Relaxed structures from a DFT study of CH3CHCHC adsorbed on N/Ti-terminated TiN(100)

They can include metastable forms and reference structures, such as a clean host or a free molecule. Learned potentials proposed many of the starting structures, and made any amorphous part.

A slab (C4H5N48Ti48), relaxed in rev-vdW-DF2 with the first 48 atoms held:
105
Lattice="10.7848 0 0 -4.148 9.9552 0 0 0 25" pbc="T T F"
N 0.01 0 6
Ti 2.084 0.415 6
N 4.158 0.83 6
Ti 6.232 1.244 6
N 8.306 1.659 6
Ti -0.405 2.074 6
N 1.669 2.489 6
Ti 3.743 2.904 6
N 5.817 3.318 6
Ti 7.891 3.733 6
N -0.82 4.148 6
Ti 1.254 4.563 6
N 3.328 4.978 6
Ti 5.402 5.392 6
N 7.476 5.807 6
Ti -1.234 6.222 6
N 0.84 6.637 6
Ti 2.914 7.052 6
N 4.988 7.466 6
Ti 7.062 7.881 6
N -1.649 8.296 6
Ti 0.425 8.711 6
N 2.499 9.126 6
Ti 4.573 9.54 6
Ti 0.01 0 8.115
N 2.084 0.415 8.115
Ti 4.158 0.83 8.115
N 6.232 1.244 8.115
Ti 8.306 1.659 8.115
N -0.405 2.074 8.115
Ti 1.669 2.489 8.115
N 3.743 2.904 8.115
Ti 5.817 3.318 8.115
N 7.891 3.733 8.115
Ti -0.82 4.148 8.115
N 1.254 4.563 8.115
Ti 3.328 4.978 8.115
N 5.402 5.392 8.115
Ti 7.476 5.807 8.115
N -1.234 6.222 8.115
Ti 0.84 6.637 8.115
N 2.914 7.052 8.115
Ti 4.988 7.466 8.115
N 7.062 7.881 8.115
Ti -1.649 8.296 8.115
N 0.425 8.711 8.115
Ti 2.499 9.126 8.115
N 4.573 9.54 8.115
N 0.01 -0.001 10.241
Ti 2.084 0.409 10.202
N 4.161 0.829 10.238
Ti 6.236 1.247 10.21
N 8.308 1.66 10.237
Ti -0.39 2.077 10.233
Ti 3.724 2.916 10.227
N 5.813 3.317 10.237
Ti 7.891 3.734 10.216
N -0.822 4.151 10.245
Ti 1.258 4.572 10.244
Ti 5.386 5.385 10.217
N 7.474 5.811 10.237
Ti -1.205 6.229 10.233
Ti 2.885 7.031 10.233
N 4.983 7.465 10.242
Ti 7.066 7.887 10.213
N -1.65 8.296 10.239
Ti 0.425 8.69 10.216
N 2.499 9.126 10.239
Ti 4.574 9.544 10.211
N 1.671 2.49 10.268
N 3.325 4.978 10.263
N 0.84 6.632 10.262
Ti 4.178 0.824 12.223
Ti 8.299 1.645 12.229
Ti 5.83 3.309 12.228
Ti -0.923 4.133 12.23
Ti 7.449 5.82 12.224
Ti 4.985 7.476 12.229
Ti -1.677 8.301 12.233
Ti 2.518 9.14 12.232
Ti 6.634 9.95 12.235
Ti 1.701 2.411 12.337
N 3.785 2.88 12.329
Ti 3.4 4.981 12.308
N 2.93 7.071 12.335
N 2.081 0.413 12.395
N 6.236 1.243 12.377
N -0.418 2.072 12.378
N 7.878 3.732 12.393
N 1.199 4.587 12.355
N 5.399 5.395 12.399
N -1.26 6.228 12.374
Ti 0.812 6.769 12.401
N 7.055 7.883 12.38
N 0.419 8.736 12.403
N 4.572 9.541 12.383
C 1.642 4.093 13.613
C 1.845 5.018 14.618
C 1.222 6.359 14.559
H 0.15 6.271 14.835
H 2.902 7.663 15.004
C 1.899 7.423 15.405
H 1.314 8.356 15.426
H 2.377 4.693 15.525
H 2.049 7.107 16.456

A slab (C4H5N48Ti48), relaxed in rev-vdW-DF2 with the first 48 atoms held:
105
Lattice="10.7848 0 0 -4.148 9.9552 0 0 0 25" pbc="T T F"
N 0.01 0 6
Ti 2.084 0.415 6
N 4.158 0.83 6
Ti 6.232 1.244 6
N 8.306 1.659 6
Ti -0.405 2.074 6
N 1.669 2.489 6
Ti 3.743 2.904 6
N 5.817 3.318 6
Ti 7.891 3.733 6
N -0.82 4.148 6
Ti 1.254 4.563 6
N 3.328 4.978 6
Ti 5.402 5.392 6
N 7.476 5.807 6
Ti -1.234 6.222 6
N 0.84 6.637 6
Ti 2.914 7.052 6
N 4.988 7.466 6
Ti 7.062 7.881 6
N -1.649 8.296 6
Ti 0.425 8.711 6
N 2.499 9.126 6
Ti 4.573 9.54 6
Ti 0.01 0 8.115
N 2.084 0.415 8.115
Ti 4.158 0.83 8.115
N 6.232 1.244 8.115
Ti 8.306 1.659 8.115
N -0.405 2.074 8.115
Ti 1.669 2.489 8.115
N 3.743 2.904 8.115
Ti 5.817 3.318 8.115
N 7.891 3.733 8.115
Ti -0.82 4.148 8.115
N 1.254 4.563 8.115
Ti 3.328 4.978 8.115
N 5.402 5.392 8.115
Ti 7.476 5.807 8.115
N -1.234 6.222 8.115
Ti 0.84 6.637 8.115
N 2.914 7.052 8.115
Ti 4.988 7.466 8.115
N 7.062 7.881 8.115
Ti -1.649 8.296 8.115
N 0.425 8.711 8.115
Ti 2.499 9.126 8.115
N 4.573 9.54 8.115
Ti 2.079 0.445 10.233
N 4.158 0.829 10.239
Ti 6.226 1.242 10.202
Ti -0.397 2.081 10.244
Ti 3.724 2.896 10.216
N 5.815 3.321 10.238
Ti 7.91 3.72 10.227
Ti 1.246 4.528 10.233
N 3.328 4.978 10.239
Ti 5.404 5.397 10.21
N 7.476 5.803 10.237
Ti -1.235 6.204 10.217
N 0.841 6.632 10.242
Ti 2.917 7.055 10.211
N 4.987 7.468 10.237
Ti 7.062 7.881 10.216
N -1.645 8.295 10.237
Ti 0.429 8.718 10.213
N 2.498 9.125 10.241
Ti 4.57 9.555 10.232
N -4.134 9.954 10.245
N 8.306 1.661 10.268
N 1.665 2.488 10.262
N -0.818 4.145 10.263
Ti 4.173 0.807 12.233
Ti 5.804 3.335 12.223
Ti 3.334 5.001 12.232
Ti 7.463 5.816 12.227
Ti 0.849 6.638 12.228
Ti 4.977 7.454 12.229
Ti -1.627 8.276 12.224
Ti 2.499 9.111 12.235
Ti 6.673 9.855 12.23
Ti 8.222 1.659 12.337
N 7.854 3.762 12.329
Ti -0.844 4.215 12.306
N 1.266 4.586 12.335
N 2.098 0.394 12.374
N 6.232 1.241 12.395
N -0.362 2.033 12.354
Ti 1.801 2.515 12.401
N 3.768 2.908 12.403
N 5.399 5.396 12.377
N -1.23 6.22 12.398
N 2.914 7.051 12.383
N 7.065 7.869 12.393
N 0.429 8.706 12.38
N 4.577 9.527 12.378
C 9.798 2.247 13.613
C 1.265 2.734 14.56
C -0.213 2.786 14.62
H 1.602 1.712 14.835
H 1.805 4.79 15.017
H 3.072 3.6 15.418
C 1.983 3.77 15.408
H -0.72 3.148 15.527
H 1.643 3.775 16.462

A slab (C4H5N48Ti48), relaxed in rev-vdW-DF2 with the first 48 atoms held:
105
Lattice="10.7848 0 0 -4.148 9.9552 0 0 0 25" pbc="T T F"
N 0.01 0 6
Ti 2.084 0.415 6
N 4.158 0.83 6
Ti 6.232 1.244 6
N 8.306 1.659 6
Ti -0.405 2.074 6
N 1.669 2.489 6
Ti 3.743 2.904 6
N 5.817 3.318 6
Ti 7.891 3.733 6
N -0.82 4.148 6
Ti 1.254 4.563 6
N 3.328 4.978 6
Ti 5.402 5.392 6
N 7.476 5.807 6
Ti -1.234 6.222 6
N 0.84 6.637 6
Ti 2.914 7.052 6
N 4.988 7.466 6
Ti 7.062 7.881 6
N -1.649 8.296 6
Ti 0.425 8.711 6
N 2.499 9.126 6
Ti 4.573 9.54 6
Ti 0.01 0 8.115
N 2.084 0.415 8.115
Ti 4.158 0.83 8.115
N 6.232 1.244 8.115
Ti 8.306 1.659 8.115
N -0.405 2.074 8.115
Ti 1.669 2.489 8.115
N 3.743 2.904 8.115
Ti 5.817 3.318 8.115
N 7.891 3.733 8.115
Ti -0.82 4.148 8.115
N 1.254 4.563 8.115
Ti 3.328 4.978 8.115
N 5.402 5.392 8.115
Ti 7.476 5.807 8.115
N -1.234 6.222 8.115
Ti 0.84 6.637 8.115
N 2.914 7.052 8.115
Ti 4.988 7.466 8.115
N 7.062 7.881 8.115
Ti -1.649 8.296 8.115
N 0.425 8.711 8.115
Ti 2.499 9.126 8.115
N 4.573 9.54 8.115
Ti 2.079 0.444 10.231
N 4.157 0.829 10.244
Ti 6.222 1.263 10.232
N 8.306 1.66 10.24
Ti -0.394 2.075 10.216
Ti 3.74 2.904 10.238
Ti 7.896 3.734 10.2
N -0.815 4.149 10.24
Ti 1.273 4.532 10.236
Ti 5.397 5.374 10.228
N 7.478 5.809 10.237
Ti -1.229 6.22 10.209
N 0.842 6.629 10.241
Ti 2.913 7.041 10.218
N 4.988 7.466 10.239
Ti 7.064 7.884 10.208
N -1.65 8.298 10.238
Ti 0.423 8.715 10.22
N 2.499 9.127 10.236
Ti 4.57 9.544 10.211
N -4.142 9.953 10.239
N 1.673 2.489 10.262
N 5.817 3.318 10.265
N 3.327 4.975 10.264
Ti 4.172 0.732 12.234
Ti 8.307 1.648 12.231
Ti -0.83 4.169 12.232
Ti 7.486 5.826 12.226
Ti 0.83 6.646 12.23
Ti 4.997 7.472 12.227
Ti -1.66 8.282 12.227
Ti 2.515 9.112 12.227
Ti 6.635 9.93 12.235
N 3.721 2.856 12.343
Ti 5.898 3.359 12.332
N 1.242 4.575 12.348
Ti 3.318 5.05 12.301
N 5.426 5.432 12.335
N 2.075 0.397 12.371
N 6.232 1.231 12.372
N -0.434 2.065 12.402
Ti 1.532 2.449 12.419
N 7.894 3.739 12.392
N -1.233 6.222 12.382
N 2.917 7.051 12.398
N 7.063 7.883 12.379
N 0.425 8.697 12.395
N 4.569 9.539 12.381
C 4.225 3.252 13.612
C 1.96 2.776 14.565
C 3.332 3.379 14.645
H 1.21 3.507 14.929
H 2.56 0.742 15.143
H 0.847 1.111 15.451
C 1.866 1.535 15.47
H 3.711 3.766 15.604
H 2.107 1.763 16.527

A slab (C4H5N48Ti48), relaxed in rev-vdW-DF2 with the first 48 atoms held:
105
Lattice="10.7848 0 0 -4.148 9.9552 0 0 0 25" pbc="T T F"
N 0.01 0 6
Ti 2.084 0.415 6
N 4.158 0.83 6
Ti 6.232 1.244 6
N 8.306 1.659 6
Ti -0.405 2.074 6
N 1.669 2.489 6
Ti 3.743 2.904 6
N 5.817 3.318 6
Ti 7.891 3.733 6
N -0.82 4.148 6
Ti 1.254 4.563 6
N 3.328 4.978 6
Ti 5.402 5.392 6
N 7.476 5.807 6
Ti -1.234 6.222 6
N 0.84 6.637 6
Ti 2.914 7.052 6
N 4.988 7.466 6
Ti 7.062 7.881 6
N -1.649 8.296 6
Ti 0.425 8.711 6
N 2.499 9.126 6
Ti 4.573 9.54 6
Ti 0.01 0 8.115
N 2.084 0.415 8.115
Ti 4.158 0.83 8.115
N 6.232 1.244 8.115
Ti 8.306 1.659 8.115
N -0.405 2.074 8.115
Ti 1.669 2.489 8.115
N 3.743 2.904 8.115
Ti 5.817 3.318 8.115
N 7.891 3.733 8.115
Ti -0.82 4.148 8.115
N 1.254 4.563 8.115
Ti 3.328 4.978 8.115
N 5.402 5.392 8.115
Ti 7.476 5.807 8.115
N -1.234 6.222 8.115
Ti 0.84 6.637 8.115
N 2.914 7.052 8.115
Ti 4.988 7.466 8.115
N 7.062 7.881 8.115
Ti -1.649 8.296 8.115
N 0.425 8.711 8.115
Ti 2.499 9.126 8.115
N 4.573 9.54 8.115
Ti 2.082 0.41 10.221
N 4.161 0.829 10.238
Ti 6.235 1.253 10.214
N 8.304 1.66 10.24
Ti -0.406 2.079 10.232
N 1.67 2.486 10.232
Ti 3.738 2.915 10.233
N 5.813 3.319 10.241
Ti 7.885 3.729 10.218
Ti 5.397 5.389 10.21
N 7.478 5.808 10.239
Ti -1.217 6.218 10.226
Ti 2.903 7.043 10.218
N 4.988 7.469 10.236
Ti 7.065 7.883 10.209
N -1.648 8.292 10.24
Ti 0.424 8.709 10.198
N 2.501 9.131 10.238
Ti 4.578 9.548 10.207
N -4.139 9.951 10.236
N -0.824 4.147 10.257
Ti 1.263 4.57 10.268
N 3.331 4.978 10.262
N 0.839 6.635 10.273
Ti 4.179 0.822 12.229
Ti 8.305 1.65 12.236
Ti 1.69 2.355 12.211
Ti 5.817 3.312 12.236
Ti 7.461 5.817 12.226
Ti 4.996 7.481 12.222
Ti -1.663 8.296 12.233
Ti 2.517 9.136 12.225
Ti 6.633 9.937 12.23
Ti -0.902 4.141 12.26
Ti 3.374 5.017 12.293
Ti 0.838 6.721 12.338
N 2.942 7.091 12.337
N 2.092 0.383 12.402
N 6.232 1.247 12.386
N -0.4 2.062 12.393
N 3.737 2.892 12.393
N 7.886 3.733 12.392
N 1.256 4.469 12.35
N 5.396 5.394 12.39
N -1.254 6.224 12.36
N 7.059 7.876 12.382
N 0.432 8.711 12.393
N 4.576 9.545 12.381
C 1.272 5.101 13.595
H 1.471 3.264 14.766
C 1.366 4.365 14.826
C 1.339 4.909 16.07
H 1.233 5.997 16.151
H 1.553 3.053 17.139
C 1.446 4.13 17.336
H 2.311 4.452 17.941
H 0.558 4.271 17.977

A slab (C4H5N48Ti48), relaxed in rev-vdW-DF2 with the first 48 atoms held:
105
Lattice="10.7848 0 0 -4.148 9.9552 0 0 0 25" pbc="T T F"
N 0.01 0 6
Ti 2.084 0.415 6
N 4.158 0.83 6
Ti 6.232 1.244 6
N 8.306 1.659 6
Ti -0.405 2.074 6
N 1.669 2.489 6
Ti 3.743 2.904 6
N 5.817 3.318 6
Ti 7.891 3.733 6
N -0.82 4.148 6
Ti 1.254 4.563 6
N 3.328 4.978 6
Ti 5.402 5.392 6
N 7.476 5.807 6
Ti -1.234 6.222 6
N 0.84 6.637 6
Ti 2.914 7.052 6
N 4.988 7.466 6
Ti 7.062 7.881 6
N -1.649 8.296 6
Ti 0.425 8.711 6
N 2.499 9.126 6
Ti 4.573 9.54 6
Ti 0.01 0 8.115
N 2.084 0.415 8.115
Ti 4.158 0.83 8.115
N 6.232 1.244 8.115
Ti 8.306 1.659 8.115
N -0.405 2.074 8.115
Ti 1.669 2.489 8.115
N 3.743 2.904 8.115
Ti 5.817 3.318 8.115
N 7.891 3.733 8.115
Ti -0.82 4.148 8.115
N 1.254 4.563 8.115
Ti 3.328 4.978 8.115
N 5.402 5.392 8.115
Ti 7.476 5.807 8.115
N -1.234 6.222 8.115
Ti 0.84 6.637 8.115
N 2.914 7.052 8.115
Ti 4.988 7.466 8.115
N 7.062 7.881 8.115
Ti -1.649 8.296 8.115
N 0.425 8.711 8.115
Ti 2.499 9.126 8.115
N 4.573 9.54 8.115
Ti 2.098 0.451 10.245
Ti 6.209 1.245 10.223
N 8.311 1.659 10.244
Ti -0.367 2.08 10.233
Ti 3.716 2.891 10.216
Ti 7.888 3.735 10.224
N -0.816 4.143 10.241
Ti 1.27 4.529 10.233
N 3.331 4.973 10.243
Ti 5.403 5.39 10.225
N 7.478 5.807 10.234
Ti -1.234 6.208 10.204
N 0.838 6.631 10.234
Ti 2.917 7.053 10.221
N 4.989 7.469 10.234
Ti 7.058 7.874 10.206
N -1.653 8.294 10.235
Ti 0.423 8.716 10.197
N 2.498 9.127 10.239
Ti 4.564 9.539 10.204
N -4.136 9.953 10.243
N 4.16 0.835 10.264
N 1.671 2.494 10.27
N 5.808 3.316 10.251
Ti 8.31 1.648 12.229
Ti 5.891 3.363 12.244
Ti -0.842 4.154 12.233
Ti 3.336 5.067 12.236
Ti 7.481 5.816 12.226
Ti 0.825 6.637 12.217
Ti 4.999 7.479 12.226
Ti -1.67 8.276 12.218
Ti 2.522 9.111 12.234
Ti -4.142 9.941 12.228
N 2.039 0.327 12.311
Ti 4.205 0.714 12.326
N 1.234 4.6 12.322
N 6.242 1.239 12.373
N -0.417 2.071 12.386
Ti 1.621 2.485 12.437
N 7.897 3.732 12.399
N 5.415 5.413 12.377
N -1.233 6.219 12.382
N 2.912 7.058 12.394
N 7.061 7.876 12.371
N 0.43 8.694 12.386
N 4.574 9.541 12.386
N 3.782 3.055 12.699
C 3.492 2.096 13.671
C 2.444 2.202 14.624
H 1.984 4.297 14.6
C 1.631 3.299 14.873
H 2.169 1.25 15.098
H -0.424 3.807 15.329
C 0.428 3.249 15.76
H 0.094 2.215 15.927
H 0.625 3.708 16.746
